Relaxed crystal structures

CaAl2Ge2 (P-3m1), relaxed in r2SCANh:
{"group": "P-3m1", "cell": {"a": 4.166, "c": 7.155}, "sites": [["Ca", "1a", 0, 0, 0], ["Al", "2d", "1/3", "2/3", 0.3721], ["Ge", "2d", "1/3", "2/3", 0.7379]]}
